Relaxed crystal structures

Tm2Ti2O7 (Fd-3m), relaxed in r2SCAN:
{"group": "Fd-3m", "origin": 2, "cell": {"a": 9.996}, "sites": [["Tm", "16c", 0, 0, 0], ["Ti", "16d", 0.5, 0.5, 0.5], ["O", "8a", 0.125, 0.125, 0.125], ["O", "48f", 0.4176, 0.125, 0.125]]}

Sm2Sn2O7 (Fd-3m), relaxed in HSE06:
{"group": "Fd-3m", "origin": 2, "cell": {"a": 10.508}, "sites": [["Sm", "16c", 0, 0, 0], ["Sn", "16d", 0.5, 0.5, 0.5], ["O", "8a", 0.125, 0.125, 0.125], ["O", "48f", 0.4158, 0.125, 0.125]]}

Sm2Hf2O7 (Fd-3m), relaxed in HSE06:
{"group": "Fd-3m", "origin": 2, "cell": {"a": 10.582}, "sites": [["Sm", "16c", 0, 0, 0], ["Hf", "16d", 0.5, 0.5, 0.5], ["O", "8a", 0.125, 0.125, 0.125], ["O", "48f", 0.415, 0.125, 0.125]]}
